Relaxed structures: Fm-3m Cu(100) on Fm-3m LiBr(100)

9 cells of Cu(100) on 4 of LiBr(100), with [01-1] along [011]; the film is strained by +1.6% and +1.6% in the plane and −2.4% along its normal. The learned potential PET-MAD placed the film on the substrate, for up to three pairs of terminations. DFT then relaxed up to 6 Å on each side of the interface, with the rest of the substrate held and the rest of the film rigid, and the same atoms of each slab alone.

The interface (Br28Cu63Li28), relaxed in r2SCAN+rVV10:
119
Lattice="7.6956 0 0 0 7.6956 0 0 0 43.2" pbc="T T F"
Br 1.925 1.92 6.991
Br 5.773 1.92 6.991
Br 1.925 5.768 6.991
Br 5.773 5.768 6.991
Li 0.002 0.001 7.226
Li 3.85 0.001 7.226
Li 0.002 3.849 7.226
Li 3.85 3.849 7.226
Li 1.936 1.931 9.705
Li 5.784 1.931 9.705
Li 1.936 5.779 9.705
Li 5.784 5.779 9.705
Br 0.002 3.845 9.789
Br 3.849 3.845 9.789
Br 0.002 7.692 9.789
Br 3.849 7.692 9.789
Li 0 0 12.471
Li 3.848 0 12.471
Br 1.924 1.924 12.471
Br 5.772 1.924 12.471
Li 0 3.848 12.471
Li 3.848 3.848 12.471
Br 1.924 5.772 12.471
Br 5.772 5.772 12.471
Br 0 0 15.192
Br 3.848 0 15.192
Li 1.924 1.924 15.192
Li 5.772 1.924 15.192
Br 0 3.848 15.192
Br 3.848 3.848 15.192
Li 1.924 5.772 15.192
Li 5.772 5.772 15.192
Li 0 0 17.913
Li 3.848 0 17.913
Br 1.924 1.924 17.913
Br 5.772 1.924 17.913
Li 0 3.848 17.913
Li 3.848 3.848 17.913
Br 1.924 5.772 17.913
Br 5.772 5.772 17.913
Li 1.933 1.929 20.6
Li 5.76 1.93 20.601
Br 0 3.842 20.598
Br 3.847 3.841 20.582
Li 1.934 5.757 20.608
Li 5.76 5.756 20.61
Br 3.848 7.69 20.597
Br 7.694 7.689 20.617
Br 1.935 1.934 23.273
Br 5.751 1.934 23.273
Li 7.692 3.843 23.317
Br 1.935 5.75 23.28
Br 5.75 5.753 23.282
Li 3.843 7.695 23.316
Li 7.691 7.692 23.317
Li 3.843 3.84 23.367
Cu 2.535 2.445 25.958
Cu 5.116 2.445 25.961
Cu 2.534 5.027 25.976
Cu 5.117 5.027 25.98
Cu 7.673 2.452 26.087
Cu 7.673 5.02 26.104
Cu 2.542 7.584 26.091
Cu 5.11 7.584 26.095
Cu 7.673 7.584 26.175
Cu 3.825 1.199 27.727
Cu 1.288 3.732 27.731
Cu 3.825 3.732 27.666
Cu 6.364 3.732 27.733
Cu 3.825 6.276 27.736
Cu 1.282 1.192 27.773
Cu 6.37 1.192 27.775
Cu 1.282 6.282 27.78
Cu 6.37 6.282 27.782
Cu 2.557 2.465 29.497
Cu 5.094 2.465 29.498
Cu 7.674 2.464 29.497
Cu 2.556 5.003 29.498
Cu 5.094 5.003 29.498
Cu 7.674 5.004 29.497
Cu 2.556 7.585 29.497
Cu 5.095 7.585 29.497
Cu 7.674 7.585 29.496
Cu 1.26 1.17 31.259
Cu 3.825 1.17 31.259
Cu 6.391 1.17 31.259
Cu 1.26 3.735 31.259
Cu 3.825 3.735 31.259
Cu 6.391 3.735 31.259
Cu 1.26 6.3 31.259
Cu 3.825 6.3 31.259
Cu 6.391 6.3 31.259
Cu 2.543 2.453 32.969
Cu 5.108 2.453 32.969
Cu 7.674 2.453 32.969
Cu 2.543 5.018 32.969
Cu 5.108 5.018 32.969
Cu 7.674 5.018 32.969
Cu 2.543 7.583 32.969
Cu 5.108 7.583 32.969
Cu 7.674 7.583 32.969
Cu 1.259 1.168 34.709
Cu 3.825 1.168 34.709
Cu 6.39 1.168 34.709
Cu 1.259 3.733 34.709
Cu 3.825 3.733 34.709
Cu 6.39 3.733 34.709
Cu 1.259 6.298 34.709
Cu 3.825 6.298 34.709
Cu 6.39 6.298 34.709
Cu 2.543 2.451 36.386
Cu 5.108 2.451 36.386
Cu 7.673 2.451 36.386
Cu 2.543 5.016 36.386
Cu 5.108 5.016 36.386
Cu 7.673 5.016 36.386
Cu 2.543 7.581 36.386
Cu 5.108 7.581 36.386
Cu 7.673 7.581 36.386

The strained slab of Fm-3m Cu(100) alone (Cu63), relaxed in r2SCAN+rVV10:
63
Lattice="7.6956 0 0 0 7.6956 0 0 0 24" pbc="T T F"
Cu 2.543 2.445 6.803
Cu 5.108 2.445 6.803
Cu 7.673 2.445 6.803
Cu 2.543 5.01 6.803
Cu 5.108 5.01 6.803
Cu 7.673 5.01 6.803
Cu 2.543 7.576 6.803
Cu 5.108 7.576 6.803
Cu 7.673 7.575 6.803
Cu 1.26 1.163 8.493
Cu 3.825 1.163 8.492
Cu 6.391 1.163 8.492
Cu 1.26 3.728 8.492
Cu 3.826 3.728 8.493
Cu 6.391 3.728 8.492
Cu 1.26 6.293 8.493
Cu 3.825 6.293 8.493
Cu 6.391 6.293 8.493
Cu 2.543 2.445 10.241
Cu 5.108 2.445 10.241
Cu 7.673 2.445 10.241
Cu 2.543 5.011 10.241
Cu 5.108 5.011 10.241
Cu 7.673 5.01 10.241
Cu 2.543 7.576 10.241
Cu 5.108 7.576 10.241
Cu 7.673 7.576 10.241
Cu 1.26 1.163 12.001
Cu 3.825 1.163 12.001
Cu 6.391 1.163 12.001
Cu 1.26 3.728 12.001
Cu 3.825 3.728 12.001
Cu 6.391 3.728 12.001
Cu 1.26 6.293 12.001
Cu 3.825 6.293 12.001
Cu 6.391 6.293 12.001
Cu 2.543 2.446 13.71
Cu 5.109 2.446 13.71
Cu 7.674 2.446 13.71
Cu 2.543 5.011 13.71
Cu 5.109 5.011 13.71
Cu 7.674 5.011 13.71
Cu 2.543 7.576 13.71
Cu 5.109 7.576 13.71
Cu 7.674 7.576 13.71
Cu 1.26 1.161 15.451
Cu 3.825 1.161 15.451
Cu 6.39 1.161 15.451
Cu 1.26 3.726 15.451
Cu 3.825 3.726 15.451
Cu 6.39 3.726 15.451
Cu 1.26 6.292 15.451
Cu 3.825 6.292 15.451
Cu 6.39 6.292 15.451
Cu 2.543 2.444 17.127
Cu 5.108 2.444 17.127
Cu 7.673 2.444 17.127
Cu 2.543 5.009 17.127
Cu 5.108 5.009 17.127
Cu 7.673 5.009 17.127
Cu 2.543 7.574 17.127
Cu 5.108 7.574 17.127
Cu 7.673 7.574 17.127
